Relaxed crystal structures

Na3Cu2SbO6 (C2/m), relaxed in r2SCAN:
{"group": "C2/m", "cell": {"a": 5.742, "b": 8.833, "c": 5.836, "beta": 114.12}, "sites": [["Na", "2a", 0, 0, 0], ["Na", "4g", 0, 0.3272, 0], ["Cu", "4h", 0, 0.1664, 0.5], ["Sb", "2d", 0, 0.5, 0.5], ["O", "4i", 0.2456, 0, 0.6726], ["O", "8j", 0.1996, 0.3358, 0.7239]]}

Na4CuF6 (P-1), relaxed in r2SCAN:
{"group": "P-1", "cell": {"a": 3.247, "b": 6.652, "c": 6.997, "alpha": 102.47, "beta": 103.02, "gamma": 90.32}, "sites": [["Cu", "1a", 0, 0, 0], ["Na", "2i", 0.6574, 0.362, 0.31], ["Na", "2i", 0.6688, 0.8228, 0.3323], ["F", "2i", 0.4087, 0.1984, -0.0054], ["F", "2i", 0.1497, 0.0753, 0.2987], ["F", "2i", 0.1818, 0.604, 0.3589]]}

Na7Cu2Cl11 (P-1), relaxed in r2SCAN:
{"group": "P-1", "cell": {"a": 3.975, "b": 10.213, "c": 12.305, "alpha": 99.26, "beta": 103.29, "gamma": 86.97}, "sites": [["Cu", "2i", 0.2756, 0.0406, 0.1309], ["Na", "2i", 0.831, 0.4071, 0.0944], ["Na", "2i", 0.3566, 0.7662, 0.3133], ["Na", "2i", 0.9234, 0.133, 0.3993], ["Na", "1h", 0.5, 0.5, 0.5], ["Cl", "2i", 0.1921, 0.8676, 0.9815], ["Cl", "2i", 0.7424, 0.9316, 0.2228], ["Cl", "2i", 0.3259, 0.228, 0.2592], ["Cl", "2i", 0.3337, 0.5756, 0.1344], ["Cl", "2i", 0.9524, 0.6574, 0.4347], ["Cl", "1f", 0.5, 0, 0.5]]}

Na7Cu2Cl11 (P-1), relaxed in r2SCAN:
{"group": "P-1", "cell": {"a": 3.987, "b": 10.102, "c": 12.632, "alpha": 103.68, "beta": 101.9, "gamma": 87.95}, "sites": [["Cu", "2i", 0.2695, 0.0293, 0.1314], ["Na", "2i", 0.7287, 0.6574, 0.0256], ["Na", "2i", 0.3881, 0.7542, 0.3254], ["Na", "2i", 0.9273, 0.1229, 0.3965], ["Na", "1h", 0.5, 0.5, 0.5], ["Cl", "2i", 0.1631, 0.8588, 0.9711], ["Cl", "2i", 0.7272, 0.9115, 0.2067], ["Cl", "2i", 0.3443, 0.2101, 0.2739], ["Cl", "2i", 0.3051, 0.5717, 0.1347], ["Cl", "2i", 0.962, 0.6537, 0.4359], ["Cl", "1f", 0.5, 0, 0.5]]}

Na3Li4Cu2Cl11 (P-1), relaxed in r2SCAN:
{"group": "P-1", "cell": {"a": 3.842, "b": 9.678, "c": 12.454, "alpha": 107.22, "beta": 102.47, "gamma": 86.72}, "sites": [["Cu", "2i", 0.2873, 0.0248, 0.1296], ["Li", "2i", 0.7596, 0.6268, 0.0579], ["Na", "2i", 0.3691, 0.7561, 0.3211], ["Li", "2i", 0.9534, 0.1277, 0.4058], ["Na", "1h", 0.5, 0.5, 0.5], ["Cl", "2i", 0.1727, 0.8502, 0.9564], ["Cl", "2i", 0.7566, 0.8884, 0.2006], ["Cl", "2i", 0.3717, 0.2008, 0.2967], ["Cl", "2i", 0.3203, 0.5401, 0.1276], ["Cl", "2i", 0.9548, 0.657, 0.4344], ["Cl", "1f", 0.5, 0, 0.5]]}

Na3CuF5 (C2/c), relaxed in r2SCAN:
{"group": "C2/c", "cell": {"a": 11.187, "b": 6.65, "c": 6.114, "beta": 93.28}, "sites": [["Cu", "4a", 0, 0, 0], ["Na", "4e", 0, 0.5202, 0.25], ["Na", "8f", 0.2654, 0.6511, 0.2542], ["F", "4e", 0, 0.1686, 0.25], ["F", "8f", 0.1306, 0.8685, 0.1259], ["F", "8f", 0.353, 0.0806, -0.0309]]}

Na3MgF5 (P63/mcm), relaxed in r2SCAN:
{"group": "P6_3/mcm", "cell": {"a": 6.517, "c": 5.633}, "sites": [["Na", "6g", 0.4426, 0, 0.25], ["Mg", "2b", 0, 0, 0], ["F", "4d", "1/3", "2/3", 0], ["F", "6g", 0.7813, 0, 0.25]]}

Na3Li4Cu2Br11 (P-1), relaxed in r2SCAN:
{"group": "P-1", "cell": {"a": 4.084, "b": 10.252, "c": 13.232, "alpha": 108.19, "beta": 102.17, "gamma": 86.38}, "sites": [["Cu", "2i", 0.2929, 0.0239, 0.127], ["Li", "2i", 0.7629, 0.6177, 0.0674], ["Na", "2i", 0.3712, 0.7546, 0.3191], ["Li", "2i", 0.953, 0.1275, 0.4061], ["Na", "1h", 0.5, 0.5, 0.5], ["Br", "2i", 0.1777, 0.8504, 0.9514], ["Br", "2i", 0.751, 0.8799, 0.1974], ["Br", "2i", 0.3733, 0.2016, 0.298], ["Br", "2i", 0.3207, 0.5206, 0.1306], ["Br", "2i", 0.9549, 0.652, 0.43], ["Br", "1f", 0.5, 0, 0.5]]}

Na2Li5Cu2Cl11 (P-1), relaxed in r2SCAN:
{"group": "P-1", "cell": {"a": 3.769, "b": 9.415, "c": 12.467, "alpha": 106.37, "beta": 102.58, "gamma": 85.77}, "sites": [["Cu", "2i", 0.2854, 0.028, 0.131], ["Li", "2i", 0.7578, 0.6307, 0.0564], ["Na", "2i", 0.3856, 0.7478, 0.3235], ["Li", "2i", 0.9441, 0.1327, 0.4034], ["Li", "1h", 0.5, 0.5, 0.5], ["Cl", "2i", 0.183, 0.846, 0.9613], ["Cl", "2i", 0.7673, 0.8904, 0.206], ["Cl", "2i", 0.3567, 0.2101, 0.294], ["Cl", "2i", 0.3254, 0.537, 0.1279], ["Cl", "2i", 0.9828, 0.6429, 0.4404], ["Cl", "1f", 0.5, 0, 0.5]]}

Na3Li4Cu2Cl11 (P-1), relaxed in r2SCAN:
{"group": "P-1", "cell": {"a": 3.912, "b": 9.457, "c": 12.303, "alpha": 107.38, "beta": 100.55, "gamma": 88.56}, "sites": [["Cu", "2i", 0.2746, 0.0344, 0.1356], ["Li", "2i", 0.2156, 0.5841, 0.9432], ["Li", "2i", 0.4382, 0.7326, 0.3162], ["Na", "2i", 0.9332, 0.1243, 0.4036], ["Na", "1h", 0.5, 0.5, 0.5], ["Cl", "2i", 0.1702, 0.8505, 0.9587], ["Cl", "2i", 0.7021, 0.9014, 0.2056], ["Cl", "2i", 0.3575, 0.2356, 0.2922], ["Cl", "2i", 0.3152, 0.5417, 0.1291], ["Cl", "2i", 0.9672, 0.6409, 0.4036], ["Cl", "1f", 0.5, 0, 0.5]]}

Na2Li5Cu2Cl11 (P-1), relaxed in r2SCAN:
{"group": "P-1", "cell": {"a": 3.792, "b": 9.533, "c": 12.348, "alpha": 105.34, "beta": 103.62, "gamma": 86.08}, "sites": [["Cu", "2i", 0.2794, 0.033, 0.1389], ["Li", "2i", 0.1945, 0.5907, 0.9479], ["Na", "2i", 0.378, 0.7523, 0.3199], ["Li", "2i", 0.9316, 0.1317, 0.4045], ["Li", "1h", 0.5, 0.5, 0.5], ["Cl", "2i", 0.1922, 0.8528, 0.9659], ["Cl", "2i", 0.7682, 0.9109, 0.219], ["Cl", "2i", 0.3424, 0.2213, 0.2945], ["Cl", "2i", 0.3415, 0.533, 0.1294], ["Cl", "2i", 0.9832, 0.6444, 0.4392], ["Cl", "1f", 0.5, 0, 0.5]]}
